Relaxed surfaces of W2NiB2 (Immm)

Miller indices refer to the conventional cell with roughly a = 3.2 Å, b = 4.5 Å, c = 7.1 Å. A slab's termination, or an adsorbate's site, needn't be the most stable one. Unless it was free, the lattice is the bulk crystal's, which may come from another functional.

A (112) slab (8 B, 4 Ni and 8 W atoms), relaxed in RPBE:
20
Lattice="4.5391 0 0 -1.1869 5.4861 0 0 0 21.9596" pbc="T T F"
B -0.562 4.52 7.431
B 0.538 3.179 7.647
Ni 0.611 1.095 7.743
W 2.868 2.572 7.766
W 1.724 5.117 8.056
B 1.806 1.147 9.479
W -0.574 4.625 9.724
Ni 1.683 3.208 9.951
W 3.973 1.809 10.098
B 1.588 5.286 10.323
B 2.979 3.26 11.636
W 1.781 1.251 11.862
Ni 2.885 5.338 12.009
W 0.602 3.92 12.236
B 3.948 1.912 12.481
W 2.843 3.429 13.904
W 2.886 0.488 14.194
Ni 0.604 1.965 14.217
B -0.51 5.367 14.313
B 0.59 4.025 14.529

A (112) slab with O added as an adsorbate (16 B, 8 Ni, 1 O and 16 W atoms), relaxed in RPBE with the first 20 atoms held:
41
Lattice="3.3522 5.4861 0 -5.7261 5.4861 0 0 0 21.9596" pbc="T T F"
B -0.562 4.52 6.181
B -1.749 10.006 6.181
B 0.538 3.179 6.397
B -0.649 8.665 6.397
Ni 0.611 1.095 6.493
W -1.672 2.572 6.516
Ni -0.576 6.581 6.493
W -2.858 8.058 6.516
W -2.815 5.117 6.806
W 1.724 5.117 6.806
B -3.92 6.634 8.229
B 0.619 6.634 8.229
W -0.574 4.625 8.474
W -1.761 10.112 8.474
Ni -2.857 3.208 8.701
Ni 1.683 3.208 8.701
W -0.566 1.809 8.848
W -1.753 7.295 8.848
B -2.951 5.286 9.073
B 1.588 5.286 9.073
B -1.559 3.264 10.378
B -2.758 8.745 10.395
W -3.955 6.735 10.606
W 0.603 6.732 10.601
Ni -1.658 5.346 10.774
Ni 2.896 5.338 10.761
W -3.951 3.917 10.981
W 0.604 3.919 10.989
B -0.579 1.908 11.226
B -1.796 7.403 11.235
W -1.688 3.416 12.647
W -2.914 8.902 12.712
B -5.062 5.32 12.781
B -0.57 5.399 12.947
W 1.669 5.959 12.921
Ni -0.524 7.474 12.906
Ni 0.562 1.984 13.019
W -2.862 5.99 13.002
B -3.89 4.05 13.248
B 0.489 4.083 13.282
O -3.325 7.513 14.129

A (112) slab with O added as an adsorbate (16 B, 8 Ni, 1 O and 16 W atoms), relaxed in RPBE with the first 20 atoms held:
41
Lattice="3.3522 5.4861 0 -5.7261 5.4861 0 0 0 21.9596" pbc="T T F"
B -0.562 4.52 6.181
B -1.749 10.006 6.181
B 0.538 3.179 6.397
B -0.649 8.665 6.397
Ni 0.611 1.095 6.493
W -1.672 2.572 6.516
Ni -0.576 6.581 6.493
W -2.858 8.058 6.516
W -2.815 5.117 6.806
W 1.724 5.117 6.806
B -3.92 6.634 8.229
B 0.619 6.634 8.229
W -0.574 4.625 8.474
W -1.761 10.112 8.474
Ni -2.857 3.208 8.701
Ni 1.683 3.208 8.701
W -0.566 1.809 8.848
W -1.753 7.295 8.848
B -2.951 5.286 9.073
B 1.588 5.286 9.073
B -1.574 3.264 10.392
B -2.752 8.749 10.377
W -3.946 6.734 10.625
W 0.591 6.739 10.614
Ni -1.643 5.336 10.747
Ni 2.887 5.338 10.772
W -3.925 3.913 10.986
W 0.594 3.907 10.991
B -0.585 1.915 11.195
B -1.774 7.398 11.202
W -2.853 8.902 12.646
W -1.67 3.422 12.71
B -4.98 5.336 12.866
B -0.449 5.348 12.91
W -2.801 5.947 12.928
Ni -0.62 7.447 12.925
Ni 0.64 1.989 13.034
W 1.738 5.993 12.991
B 0.727 4.072 13.249
B -3.941 4.021 13.288
O -1.206 2.037 14.13

A (112) slab with O added as an adsorbate (16 B, 8 Ni, 1 O and 16 W atoms), relaxed in RPBE with the first 20 atoms held:
41
Lattice="3.3522 5.4861 0 -5.7261 5.4861 0 0 0 21.9596" pbc="T T F"
B -0.562 4.52 6.181
B -1.749 10.006 6.181
B 0.538 3.179 6.397
B -0.649 8.665 6.397
Ni 0.611 1.095 6.493
W -1.672 2.572 6.516
Ni -0.576 6.581 6.493
W -2.858 8.058 6.516
W -2.815 5.117 6.806
W 1.724 5.117 6.806
B -3.92 6.634 8.229
B 0.619 6.634 8.229
W -0.574 4.625 8.474
W -1.761 10.112 8.474
Ni -2.857 3.208 8.701
Ni 1.683 3.208 8.701
W -0.566 1.809 8.848
W -1.753 7.295 8.848
B -2.951 5.286 9.073
B 1.588 5.286 9.073
B -1.587 3.278 10.382
B -2.752 8.748 10.381
W 0.589 6.732 10.602
W -3.973 6.756 10.58
Ni 2.886 5.33 10.76
Ni -1.676 5.372 10.824
W -3.926 3.927 10.962
W 0.579 3.927 10.985
B -0.599 1.916 11.212
B -1.816 7.407 11.218
W -1.686 3.385 12.646
W -2.877 8.908 12.638
B -4.989 5.356 12.8
Ni 0.612 1.969 12.92
B -0.487 5.331 12.928
W 1.705 5.975 12.916
Ni -0.581 7.428 12.902
B -3.949 3.986 13.205
B 0.611 4.02 13.287
W -2.81 5.978 13.44
O -2.794 6.185 15.144
